Relaxed structures: In3Ti on amorphous ZrO2

The learned potential PET-MAD made the oxide and the electrode by melting and quenching. DFT then relaxed the atoms toward forces of 0.1 eV/Å.

A periodic stack of oxide and electrode (In38O84Ti13Zr42), relaxed in r2SCAN:
177
Lattice="10.5 0 0 0 10.5 0 0 0 27.5905" pbc="T T T"
Zr 3.665 9.316 0.058
Zr 3.082 2.539 0.3
Zr 0.857 6.003 0.346
O 7.917 7.725 0.716
Zr 9.25 9.39 0.689
Zr 9.845 2.373 0.92
O 3.098 0.447 1.052
O 4.747 7.877 1.132
Zr 6.564 0.857 1.179
O 0.415 4.18 1.157
O 0.051 7.716 1.286
O 0.036 0.424 1.37
O 4.965 2.547 1.366
O 7.745 2.668 1.386
Zr 6.423 4.242 1.698
O 4.576 5.431 1.759
O 7.627 9.778 1.946
O 2.498 8.747 2.18
O 2.333 2.48 2.275
O 1.895 6.01 2.256
O 7.38 5.773 2.436
Zr 1.741 0.152 2.541
Zr 7.103 7.727 2.58
Zr 3.716 7.106 2.775
O 10.103 2.628 3.027
O 5.717 0.792 3.123
Zr 1.143 4.084 3.241
Zr 0.624 7.521 3.301
Zr 4.214 2.354 3.414
O 5.875 3.704 3.673
O 0.372 9.553 3.656
O 5.394 7.73 3.833
O 8.734 7.798 3.764
O 10.417 5.675 3.886
O 8.453 0.665 4.153
O 2.81 0.764 4.188
O 3.097 4.064 4.159
O 2.402 7.376 4.424
Zr 6.511 0.59 5.016
Zr 9.444 2.336 5.012
O 0.821 3.355 5.176
Zr 9.451 9.67 5.18
O 4.837 1.96 5.345
O 8.555 4.246 5.26
Zr 8.935 6.215 5.259
Zr 6.416 3.988 5.591
O 6.875 6.168 5.569
O 10.482 7.752 5.623
O 7.47 9.287 5.724
O 7.395 2.182 5.925
O 4.996 9.901 5.914
Zr 5.777 7.912 6.039
Zr 3.28 0.479 6.133
O 10.157 0.763 6.074
Zr 2.667 3.946 6.163
Zr 2.044 7.483 6.428
O 4.694 4.425 6.577
O 4.024 7.367 6.604
O 1.827 5.542 6.923
O 2.121 9.526 6.894
O 2.677 2.148 7.111
In 8.805 6.312 8.4
In 5.159 4.685 8.741
In 7.808 3.54 9.181
In 5.95 7.775 9.226
In 1.533 9.553 9.225
In 2.962 2.489 9.341
In 10.332 1.934 9.764
In 1.14 6.761 9.898
In 4.394 10.33 9.994
Ti 5.461 2.521 10.828
In 3.824 6.15 10.935
In 9.541 5.39 11.212
Ti 1.909 0.874 11.334
In 8.039 8.009 11.349
Ti 6.729 0.338 11.412
Ti 8.269 2.619 11.788
In 9.722 10.425 12.072
Ti 5.42 8.256 12.214
In 6.628 5.068 12.295
In 3.381 3.379 12.591
In 2.448 8.542 12.565
In 0.476 2.973 12.675
Ti 1.529 5.769 12.762
Ti 4.492 0.369 12.864
Ti 10.003 7.644 13.287
Ti 6.138 2.413 13.425
Ti 7.225 10.042 13.779
Ti 4.231 5.928 13.891
Ti 9.283 4.98 14.071
In 2.006 0.681 14.333
Ti 7.192 7.112 14.356
In 8.632 2.085 14.797
In 4.746 8.69 14.879
In 9.861 9.809 15.271
In 1.318 4.222 15.363
In 1.773 7.257 15.404
In 4.143 3.412 15.538
In 6.846 4.507 15.72
In 5.535 0.873 15.828
In 9.392 6.801 16.309
In 5.185 6.607 16.835
In 7.276 8.776 16.791
In 0.979 1.672 16.942
In 2.879 9.632 16.913
In 9.445 3.912 17.2
In 8.499 0.85 17.583
In 2.751 5.317 17.65
In 3.691 2.019 18.106
In 0.279 8.766 18.087
In 6.439 3.072 18.439
In 5.228 9.848 18.596
O 6.392 3.308 20.717
O 1.715 5.777 20.808
O 4.775 5.564 20.865
O 5.251 10.28 20.885
O 10.285 7.622 21.016
O 8.305 5.245 21.147
O 3.328 2.072 21.421
O 8.001 1.325 21.505
Zr 10.302 5.692 21.455
O 6.979 8.197 21.5
O 10.35 3.43 21.601
Zr 6.548 6.309 21.565
Zr 3.206 6.475 21.84
O 2.671 8.655 21.795
O 1.285 0.602 21.891
Zr 0.525 9.166 21.923
Zr 3.622 0.026 22.027
Zr 8.129 3.22 21.954
Zr 4.85 3.385 22
Zr 6.933 10.258 22.132
Zr 1.517 2.58 22.321
O 9.107 9.633 22.462
O 2.981 4.394 22.634
O 5.579 1.593 22.806
O 5.119 6.888 22.935
O 6.467 4.44 23.005
O 10.245 5.626 23.413
O 5.184 9.755 23.548
O 3.02 0.747 23.904
O 2.633 6.639 23.869
O 0.588 8.685 23.948
O 8.674 3.105 24.007
O 7.499 0.245 24.326
O 1.357 3.044 24.355
O 4.441 3.228 24.35
Zr 9.1 9.382 24.427
Zr 5.425 7.935 24.546
O 7.522 8.042 24.565
Zr 4.993 1.153 24.725
Zr 2.821 4.661 24.721
O 10.106 0.622 25.044
Zr 6.154 4.28 25.116
Zr 9.799 4.667 25.14
O 7.866 5.4 25.13
O 4.627 5.666 25.241
Zr 1.893 7.822 25.332
Zr 1.605 0.982 25.516
Zr 8.4 1.714 25.518
O 3.795 8.613 25.56
O 1.202 5.661 25.749
O 6.426 2.337 25.756
O 3.576 1.462 26.242
Zr 7.956 7.046 26.431
O 9.39 8.609 26.373
O 1.753 9.67 26.424
O 5.942 7.35 26.478
O 9.392 3.146 26.57
O 9.577 5.865 26.907
O 3.201 4.366 26.974
O 1.204 2.044 27.187
O 6.193 4.795 27.277
O 2.58 7.155 27.289
O 8.393 0.68 27.422
Zr 4.538 6.091 27.395
O 5.447 10.356 27.443

A periodic stack of oxide and electrode (In38O84Ti13Zr42), relaxed in r2SCAN:
177
Lattice="10.5 0 0 0 10.5 0 0 0 26.8609" pbc="T T T"
Zr 2.256 3.425 0.165
Zr 6.895 5.897 0.166
O 6.011 9.922 0.29
Zr 7.278 1.219 0.385
O 3.139 1.518 0.518
Zr 9.511 3.538 0.597
O 0.762 4.833 0.879
O 2.915 6.663 1.168
O 0.163 7.462 1.351
Zr 9.123 9.018 1.398
O 0.365 2.344 1.518
O 8.705 5.354 1.472
O 7.871 2.946 1.629
Zr 2.076 8.682 1.592
O 5.923 5.304 1.889
O 5.813 1.401 2.014
O 3.446 3.6 1.979
O 0.466 9.906 2.008
O 8.497 0.358 2.239
O 3.523 10.043 2.386
Zr 3.878 1.639 2.516
Zr 3.826 5.494 2.623
Zr 0.124 5.887 2.699
O 8.079 8.001 2.711
Zr 0.1 1.12 3.083
Zr 7.467 4.575 3.053
O 2.388 7.998 3.461
O 2.003 1.643 3.634
O 1.848 5.221 3.599
O 4.78 7.035 3.633
Zr 7.22 1.079 3.739
O 6.12 9.8 3.742
O 6.417 3.133 3.885
O 9.378 4.833 3.926
O 9.1 2.068 4.101
Zr 4.271 9.016 4.079
O 10.417 7.232 4.277
O 4.229 4.518 4.53
O 4.338 1.294 4.618
Zr 7.363 8.33 4.56
O 7.153 6.021 4.707
O 8.355 10.053 4.956
O 0.475 0.069 5.126
Zr 1.619 7.638 5.372
Zr 2.1 4.401 5.52
O 2.932 9.528 5.499
Zr 2.314 1.046 5.609
Zr 5.335 2.822 5.621
Zr 5.147 6.185 5.595
Zr 9.23 5.922 5.739
O 5.58 8.157 5.715
O 7.084 1.8 5.818
O 0.796 2.838 5.755
O 3.148 6.455 5.916
Zr 9.187 2.451 6.12
O 0.715 5.715 6.181
O 8.594 7.819 6.236
O 3.324 2.918 6.507
Zr 9.684 9.706 6.487
O 8.729 4.274 6.712
O 5.429 4.548 6.873
O 0.777 8.393 7.078
O 9.325 0.935 7.373
Ti 4.227 3.817 8.179
In 4.293 9.304 8.322
In 1.692 0.623 8.639
Ti 1.537 8.326 8.877
In 5.388 1.388 9.012
In 6.671 5.392 9.344
In 6.899 8.336 9.32
In 2.884 5.847 9.57
In 9.606 9.406 9.984
In 10.467 4.764 10.234
In 2.264 2.651 10.442
Ti 5.053 3.572 10.793
In 3.637 8.539 11.064
In 9.809 1.839 11.252
In 8.715 6.682 11.52
Ti 1.391 10.351 11.486
Ti 7.789 3.985 11.715
Ti 1.154 7.333 11.684
In 6.903 1.343 11.797
In 4.102 0.925 12.098
In 5.712 6.147 12.142
In 2.76 4.847 12.361
In 6.296 9.069 12.553
In 9.722 8.978 12.957
In 10.429 4.357 13.21
Ti 5.196 3.561 13.416
Ti 2.104 2.241 13.553
Ti 3.404 7.228 13.693
In 10.153 1.099 14.313
In 2.322 9.843 14.261
In 7.652 5.145 14.368
In 0.651 6.894 14.591
In 7.32 2.241 14.853
In 8.091 9.322 15.185
Ti 2.3 4.449 15.275
In 5.127 8.85 15.383
In 4.255 2.036 15.617
In 4.984 5.596 15.584
Ti 9.865 3.579 15.842
Ti 2.779 7.27 16.432
In 8.008 6.499 16.83
In 1.575 2.077 16.898
In 10.49 8.464 17.169
In 9.101 1.043 17.273
In 2.66 9.972 17.349
In 5.872 0.578 17.432
In 0.627 5.516 17.45
Ti 7.771 9.108 17.958
In 3.496 4.579 18.067
In 5.17 7.636 18.142
In 8.296 3.861 18.225
O 0.821 5.688 19.813
O 8.009 9.273 19.77
O 4.326 10.301 19.776
Zr 2.493 6.78 20.207
O 1.541 8.771 20.236
O 5.792 3.242 20.437
O 8.688 3.99 20.41
Zr 9.986 8.988 20.403
Zr 6.115 9.703 20.589
O 9.909 0.412 20.861
O 9.203 7.101 20.954
Zr 2.961 10.027 21.191
Zr 10.007 5.265 21.257
Zr 4.116 3.488 21.424
O 3.061 5.252 21.481
O 3.675 7.95 21.453
O 2.926 1.696 21.644
O 7.019 0.647 21.73
Zr 7.136 3.711 21.847
O 6.482 8.089 21.789
O 1.11 6.835 22.377
O 4.737 9.992 22.356
O 5.602 4.864 22.53
Zr 8.966 0.553 22.59
O 9.618 9.037 22.565
O 8.359 5.301 22.668
Zr 8.23 7.319 22.849
O 0.456 4.223 22.891
O 1.762 10.134 22.941
O 8.27 2.536 23.131
O 5.522 2.58 23.073
Zr 4.879 7.922 23.191
Zr 2.138 5.405 23.386
O 3.149 3.57 23.465
Zr 5.844 0.68 23.641
O 10.497 1.422 23.647
Zr 2.069 1.677 23.566
Zr 0.939 8.436 23.85
O 7.6 10.176 24.097
O 4.181 6.031 24.183
O 6.728 7.385 24.21
O 2.931 8.038 24.211
O 9.666 7.189 24.318
Zr 9.729 3.24 24.37
Zr 5.038 4.138 24.48
O 3.595 0.991 24.601
O 5.182 9.39 24.755
O 1.602 6.025 25.285
O 1.181 2.911 25.371
O 5.917 1.506 25.688
O 6.582 4.55 25.662
O 9.474 4.783 25.722
Zr 7.016 8.873 25.686
O 0.679 8.501 25.854
Zr 3.468 6.948 25.996
O 8.791 2.27 26.064
O 3.7 4.463 26.148
Zr 10.329 6.633 26.194
Zr 4.262 0.124 26.343
O 5.468 7.166 26.535
O 8.278 7.475 26.744
O 8.45 10.076 26.658
O 3.207 8.927 26.769

A periodic stack of oxide and electrode (In38O84Ti13Zr42), relaxed in r2SCAN:
177
Lattice="10.5 0 0 0 10.5 0 0 0 27.1843" pbc="T T T"
O 2.78 2.252 0.012
Zr 7.553 2.412 0.19
Zr 3.867 4.141 0.232
O 9.428 3.433 0.32
Zr 7.302 9.54 0.32
O 1.428 8.325 0.476
O 8.481 0.721 0.829
O 0.654 0.961 0.86
O 9.342 8.938 0.863
O 7.542 6.195 1.221
O 3.119 10.445 1.244
O 5.874 0.391 1.346
O 10.36 6.042 1.455
O 3.522 5.635 1.592
O 1.249 3.512 1.742
Zr 5.463 6.678 1.688
O 4.344 8.318 1.827
O 7.304 3.142 2.034
O 6.952 8.523 2.093
Zr 2.355 1.692 2.199
O 3.957 3.231 2.203
Zr 9.67 3.971 2.342
Zr 2.227 8.717 2.297
Zr 8.901 7.304 2.424
Zr 9.872 0.177 2.468
O 0.058 8.612 3.083
O 1.466 0.072 3.159
O 9.909 2.131 3.208
Zr 5.697 2.425 3.169
Zr 2.351 4.819 3.173
Zr 5.287 9.742 3.161
O 4.093 0.947 3.433
O 8.642 5.361 3.364
O 2.166 6.904 3.38
O 5.671 6.287 3.595
O 6.609 0.8 3.851
O 0.414 4.553 4.057
O 3.491 9.033 4.144
O 2.204 2.539 4.187
O 8.977 10.289 4.218
O 8.593 7.526 4.511
O 5.617 3.372 4.869
O 3.096 5.075 4.983
O 6.157 9.057 4.969
Zr 2.555 0.257 5.094
Zr 9.375 5.643 5.237
Zr 0.352 2.686 5.332
Zr 6.202 7.031 5.306
Zr 2.648 7.257 5.338
Zr 10.207 8.918 5.347
Zr 7.508 0.01 5.595
O 0.585 0.712 5.619
O 0.419 6.887 5.708
O 9.098 3.675 5.864
O 1.757 9 5.96
Zr 3.539 3.312 6.128
O 7.407 5.635 6.134
O 4.453 7.124 6.168
O 3.679 1.313 6.259
O 7.264 1.651 6.645
Zr 6.884 3.579 6.561
O 8.776 9.329 6.62
O 1.62 3.358 6.68
O 5.029 3.806 7.37
In 7.947 4.494 9.462
In 2.126 5.736 9.532
In 0.989 0.097 9.683
In 5.113 4.142 9.899
In 9.706 6.754 10.144
In 10.059 2.748 10.255
In 2.68 3.029 10.921
In 7.019 1.804 11.214
In 8.153 9.051 11.196
In 5.273 9.934 11.416
In 1.468 8.179 11.477
In 3.735 6.13 12.109
In 2.589 0.535 12.233
In 9.838 0.586 12.242
In 0.54 4.746 12.161
In 7.754 5.084 12.334
In 5.131 3.617 13.044
In 6.272 7.641 13.012
In 9.461 7.344 13.381
Ti 3.657 8.742 13.637
In 8.213 2.57 13.857
In 5.8 0.641 14.069
Ti 0.915 9.484 14.126
Ti 1.667 6.787 14.16
In 2.579 3.935 14.458
In 0.476 1.872 14.774
Ti 9.987 4.733 14.965
Ti 4.518 6.388 15.046
In 8.666 10.028 15.094
In 3.062 0.758 15.432
In 7.424 6.636 15.688
In 6.299 3.922 15.778
Ti 10.184 7.528 16.22
In 5.498 9.004 16.2
In 2.359 8.477 16.342
Ti 8.96 2.734 16.607
Ti 6.927 1.081 16.738
In 1.673 5.526 16.985
Ti 0.234 10.37 17.135
In 4.34 1.897 17.791
In 1.27 2.563 17.82
In 4.324 4.856 17.845
In 9.212 5.226 17.868
In 8.259 8.789 17.967
In 4.111 7.938 18.53
Ti 6.817 3.394 18.611
Ti 2.435 10.291 18.741
In 8.635 1.037 18.927
Ti 0.717 8.045 18.941
In 6.64 6.455 18.962
Ti 5.899 10.283 19.168
O 1.451 6.619 20.163
O 4.697 0.993 20.442
O 6.775 3.373 20.575
O 10.064 8.514 20.573
O 2.05 10.364 20.648
O 4.007 4.367 20.744
O 0.312 2.355 20.781
Zr 0.096 0.318 21.001
O 6.163 9.543 21.017
Zr 3.969 9.58 21.118
Zr 3.159 6.005 21.28
Zr 4.909 2.674 21.529
Zr 7.959 8.831 21.471
O 6.959 6.467 21.648
O 4.377 7.626 21.601
O 9.616 4.991 21.718
Zr 0.173 6.805 21.751
Zr 7.627 4.56 21.956
Zr 0.279 3.335 22.423
O 8.937 10.399 22.388
O 1.534 5.097 22.532
O 1.671 7.823 22.671
O 3.272 2.656 22.812
O 9.169 7.605 22.841
O 0.573 1.156 23.027
O 6.025 3.985 23.05
O 5.816 1.404 23.059
O 8.871 2.933 23.146
O 3.406 10.187 23.134
O 3.969 5.764 23.225
Zr 5.635 6.962 23.253
O 6.901 8.796 23.473
Zr 2.398 1.324 24.004
Zr 8.944 1.082 24.087
Zr 5.435 10.159 24.141
Zr 2.585 4.855 24.424
O 7.157 6.237 24.401
O 4.456 8.259 24.39
Zr 2.395 8.466 24.38
O 1.31 3.172 24.577
Zr 5.772 2.818 24.712
Zr 8.675 7.872 24.763
O 4.273 1.268 25.082
O 7.245 1.363 25.247
O 4.142 4.012 25.316
O 2.295 6.665 25.3
O 0.276 8.215 25.33
O 8.831 9.82 25.431
O 1.967 10.226 25.428
O 10.272 1.376 25.641
O 7.284 3.809 25.815
O 9.417 6.173 25.9
O 5.64 9.887 26.18
Zr 7.394 5.723 26.438
O 7.305 7.849 26.363
Zr 0.135 9.945 26.543
O 1.776 4.696 26.61
Zr 0.774 2.805 26.792
Zr 0.698 6.583 26.814
Zr 4.397 0.715 27.112
O 5.436 2.565 27.098
O 5.431 5.502 27.139

A periodic stack of oxide and electrode (In38O84Ti13Zr42), relaxed in r2SCAN:
177
Lattice="10.5 0 0 0 10.5 0 0 0 27.2775" pbc="T T T"
O 5.97 3.8 0.098
Zr 7.146 8.668 0.096
Zr 3.502 9.528 0.107
O 7.99 0.022 0.17
O 8.494 3.124 0.245
Zr 7.584 5.293 0.197
Zr 6.659 1.788 0.33
Zr 4.063 5.94 0.483
O 2.058 6.104 0.672
O 10.279 1.333 1.013
O 8.212 7.224 1.153
O 0.441 3.813 1.295
O 2.49 0.04 1.448
O 3.789 7.914 1.355
O 10.323 9.107 1.393
O 3.375 4.209 1.732
O 5.136 1.423 1.777
O 0.115 6.557 2.047
O 6.094 9.09 1.992
O 7.926 4.626 2.177
O 5.443 6.092 2.172
O 7.568 1.727 2.255
Zr 9.214 2.948 2.265
Zr 1.496 5.085 2.441
Zr 0.804 0.194 2.473
Zr 3.875 2.545 2.871
Zr 4.812 7.792 3.082
Zr 9.428 7.878 3.059
Zr 6.536 0.244 3.244
O 2.119 1.658 3.492
O 8.307 9.621 3.494
O 10.015 1.511 3.593
Zr 6.694 5.193 3.635
O 2.874 6.923 3.742
O 10.261 4.121 3.757
O 5.206 3.758 3.911
O 0.357 9.326 4.028
O 7.914 6.825 4.14
O 2.435 4.128 4.258
O 4.93 1.23 4.434
O 5.685 9.163 4.517
Zr 0.824 2.668 4.84
O 5.393 6.508 4.812
O 10.437 6.867 4.804
O 7.472 1.121 5.034
O 7.617 4.07 5.095
Zr 9.228 0.118 5.164
Zr 1.758 7.851 5.188
Zr 3.748 5.283 5.365
O 2.903 9.46 5.477
Zr 9.302 5.308 5.62
Zr 5.996 2.641 5.67
Zr 6.948 7.862 5.921
O 0.141 1.211 6.027
Zr 4.646 10.162 6.07
O 0.281 4.036 6.316
O 2.598 6.507 6.363
O 8.522 9.109 6.351
O 4.827 4.074 6.468
O 7.858 6.318 6.846
O 5.306 1.319 7.049
O 5.617 8.737 7.054
Ti 0.101 4.123 8.183
Ti 8.359 5.703 8.611
In 9.199 8.887 8.57
In 2.785 4.416 8.971
In 1.658 9.274 9.012
In 0.834 1.573 9.138
In 5.284 1.204 9.533
In 8.471 2.808 9.459
In 5.725 4.654 9.575
In 0.484 6.456 9.698
In 6.612 7.371 10.317
In 4.214 9.211 10.4
In 7.949 0.155 10.972
In 3.271 6.569 11.117
Ti 9.216 8.14 11.209
In 1.009 3.724 11.357
In 8.698 4.996 11.482
In 3.776 3.253 11.634
In 0.901 0.061 11.743
Ti 6.616 2.716 11.677
Ti 9.424 2.243 12.563
In 5.596 5.46 12.676
In 4.078 0.461 12.771
Ti 6.392 8.85 12.803
In 0.832 7.13 12.855
Ti 9.283 9.608 13.511
In 7.012 0.923 13.942
Ti 2.736 5.088 13.921
In 8.248 6.811 13.85
Ti 1.867 2.433 13.976
Ti 7.651 3.764 14.02
Ti 10.375 4.43 13.985
In 3.856 7.957 13.994
Ti 4.943 3.085 14.237
In 1.456 10.027 14.896
In 9.718 1.944 15.425
Ti 5.618 5.575 15.535
In 6.399 8.523 15.758
In 4.229 0.739 15.851
In 0.125 7.3 15.89
In 9.026 9.712 16.448
In 8.467 5.184 16.463
In 2.907 6.794 16.531
In 6.707 2.618 16.618
In 3.593 3.68 16.604
In 0.848 4.314 16.642
In 1.533 1.333 17.474
In 3.399 9.376 17.963
In 6.38 10.357 18.139
In 5.551 6.413 18.172
In 8.982 1.535 18.456
O 5.29 6.746 20.366
O 0.451 9.687 20.621
O 7.613 5.536 20.882
O 1.124 2.833 20.957
O 0.265 6.32 21.013
O 3.004 0.93 21.054
O 6.944 1.939 21.101
Zr 7.504 0.032 21.227
O 2.904 7.893 21.278
O 4.746 4.048 21.371
O 5.849 9.326 21.352
Zr 0.807 0.899 21.605
Zr 6.789 3.81 21.596
Zr 6.98 7.199 21.633
Zr 0.24 4.511 21.733
Zr 3.919 6.159 21.721
Zr 0.842 8.14 21.684
O 8.418 8.727 21.876
Zr 3.91 9.819 21.959
Zr 3.264 2.735 22.057
O 2.36 4.751 22.205
O 9.36 0.952 22.252
O 8.862 3.867 22.551
O 5.58 6.375 22.948
O 1.99 9.679 22.879
O 4.324 1.039 23.251
O 1.669 1.937 23.27
O 7.11 0.116 23.388
O 6.6 3.262 23.527
O 8.109 6.814 23.554
O 0.325 5.083 23.695
O 3.163 6.789 23.702
O 0.119 8.283 23.652
O 4.539 8.936 23.807
Zr 8.318 1.832 23.855
O 3.675 3.499 24.022
Zr 8.651 8.877 24.059
Zr 8.854 5.12 24.387
Zr 2.223 5.116 24.484
Zr 2.15 8.474 24.681
Zr 5.431 0.126 24.81
O 9.234 0.174 24.906
Zr 5.221 7.187 24.903
O 9.362 3.106 25.022
Zr 2.585 1.797 25.064
Zr 5.468 3.593 25.245
O 6.727 8.694 25.184
O 7.081 5.025 25.422
O 6.859 1.715 25.503
O 1.325 6.656 25.533
O 3.127 10.309 25.453
O 4.235 5.307 25.739
O 1.754 3.632 25.864
O 0.853 1.241 26.046
O 4.462 1.946 25.966
O 3.709 7.832 26.092
O 9.151 8.374 26.2
O 9.471 5.522 26.473
O 1.248 8.957 26.552
Zr 0.008 2.977 26.72
Zr 10.008 10.269 26.799
O 6.022 6.835 26.946
O 5.408 10.113 26.888
Zr 0.236 7.143 27.242

A periodic stack of oxide and electrode (In38O84Ti13Zr42), relaxed in r2SCAN:
177
Lattice="10.5 0 0 0 10.5 0 0 0 27.0405" pbc="T T T"
Zr 2.281 8.173 0.035
Zr 9.93 0.325 0.24
Zr 2.279 2.676 0.195
O 0.709 9.287 0.206
Zr 10.044 5.741 0.635
Zr 7.777 3.029 0.666
O 3.466 4.213 0.738
O 1.297 6.653 1.014
O 6.094 9.918 1.023
O 3.712 1.43 1.105
O 3.948 6.679 1.077
O 0.969 4.023 1.31
O 3.356 9.292 1.321
O 1.056 1.417 1.438
O 6.554 7.358 1.409
O 8.845 4.461 1.733
O 6.14 4.562 1.682
O 8.837 9.559 1.717
O 8.981 1.647 1.95
O 6.482 1.998 1.893
Zr 2.53 5.405 2.173
O 9.394 6.9 2.211
Zr 4.839 8.16 2.319
Zr 7.345 0.202 2.586
Zr 2.645 0.477 2.583
Zr 7.556 6.023 2.737
Zr 0.059 2.718 2.93
Zr 5.688 3.276 3.327
O 1.108 9.426 3.275
O 3.843 4.424 3.445
Zr 9.762 8.518 3.407
O 3.124 7.023 3.473
O 6.028 9.381 3.629
O 4.167 1.826 3.691
O 5.744 6.783 3.666
O 0.901 4.513 3.768
O 3.597 9.81 3.927
O 1.643 1.825 3.966
O 7.295 4.412 4.059
O 8.17 7.319 4.317
O 8.55 9.939 4.311
O 6.606 1.455 4.352
O 9.693 1.904 4.769
O 0.528 7.277 4.817
Zr 2.241 8.473 4.885
Zr 4.869 0.432 5.115
Zr 4.423 6.008 5.084
Zr 3.097 3.19 5.163
Zr 6.612 8.159 5.255
O 5.147 3.937 5.443
Zr 0.579 5.33 5.623
O 4.23 8.008 5.658
Zr 8.072 0.945 5.827
O 2.722 5.255 5.788
O 1.639 10.011 5.984
Zr 0.754 1.3 6.067
O 9.217 4.975 6.138
O 3.628 1.542 6.202
O 1.306 3.238 6.23
Zr 7.297 4.483 6.19
O 6.239 6.359 6.176
O 6.467 10.047 6.198
O 7.47 2.586 6.734
O 9.639 0.528 7.148
In 1.692 6.675 8.473
In 2.22 9.85 8.723
Ti 9.908 0.209 9.028
In 6.477 5.697 9.044
In 8.677 3.184 9.276
In 8.149 8.307 9.339
In 1.3 2.321 9.529
In 4.807 9.318 9.927
In 7.057 0.704 10.005
In 3.855 6.22 10.39
In 0.073 5.138 10.517
In 0.636 8.268 10.798
Ti 6.365 7.498 11.483
In 2.322 0.275 11.632
In 7.649 4.739 11.577
In 5.484 2.736 11.682
In 9.828 1.649 11.803
In 2.504 3.551 11.837
In 8.695 9.514 11.989
Ti 3.753 8.259 12.458
Ti 1.68 6.243 12.7
Ti 9.112 6.863 12.742
In 5.93 10.408 12.942
Ti 4.467 5.354 13.21
Ti 10.091 4.085 13.386
Ti 0.97 8.934 13.61
In 1.175 1.602 14.22
In 6.095 7.526 14.299
In 8.093 1.838 14.521
In 7.379 4.8 14.477
In 3.481 10.102 14.742
In 4.475 2.488 14.81
Ti 2.216 4.401 14.801
Ti 3.114 7.173 14.891
In 0.216 6.529 15.03
In 8.67 8.97 15.074
Ti 6.179 10.482 16.011
Ti 4.824 5.099 16.127
In 10.053 4.226 16.607
In 1.133 9.198 16.634
In 0.84 1.605 17.212
In 5.214 7.832 17.161
In 8.595 0.786 17.386
In 5.958 2.62 17.384
In 7.391 5.467 17.393
In 2.295 6.134 17.407
In 3.645 10.488 17.73
In 3.061 3.331 17.751
In 10.207 6.974 18.314
In 7.848 8.557 18.493
Ti 6.107 0.084 19.108
O 2.197 0.704 20.257
O 2.973 7.542 20.542
O 6.854 1.177 20.578
O 10.328 6.586 20.569
O 1.702 4.414 20.831
O 5.178 9.844 20.788
Zr 3.054 9.484 20.919
O 4.771 4.981 20.997
O 7.115 6.764 21.037
O 10.275 2.567 21.103
O 8.293 4.124 21.084
Zr 1.82 2.307 21.237
Zr 10.203 4.801 21.547
Zr 3.05 5.786 21.482
Zr 8.331 2.106 21.58
Zr 6.607 8.536 21.684
Zr 6.552 5.049 21.765
O 8.634 8.939 22.047
O 1.276 9.382 22.012
O 3.752 2.389 22.096
Zr 10.376 7.895 22.134
Zr 5.307 0.996 22.291
O 6.597 2.815 22.551
O 1.542 6.673 22.819
O 5.019 7.651 22.774
O 3.59 10.21 22.836
O 9.383 6.216 23.037
O 6.67 10.182 23.081
O 9.049 1.255 23.326
O 1.563 1.704 23.291
O 0.454 4.087 23.275
O 3.147 4.73 23.388
O 6.617 5.271 23.751
Zr 1.608 10.2 23.953
Zr 3.352 2.801 24.118
O 10.399 8.94 24.051
Zr 8.537 9.791 24.051
O 5.135 1.675 24.271
O 8.567 3.691 24.339
Zr 1.57 5.516 24.461
Zr 10.254 2.589 24.598
Zr 6.552 3.281 24.641
Zr 4.459 8.006 24.623
O 7.661 7.972 24.572
Zr 8.344 5.959 24.797
O 2.765 9.143 25.244
O 0.388 0.718 25.396
O 1.703 3.505 25.418
O 4.717 3.969 25.432
O 2.922 6.692 25.517
O 10.342 5.506 25.644
O 5.449 9.507 25.616
O 3.166 1.44 25.752
O 5.643 6.972 25.939
O 8.373 10.035 26.118
O 6.617 1.942 26.307
O 7.16 4.565 26.312
Zr 5.005 0.748 26.529
O 9.437 2.412 26.576
O 8.532 6.867 26.721
Zr 7.122 8.418 26.71
Zr 5.149 5.272 26.977
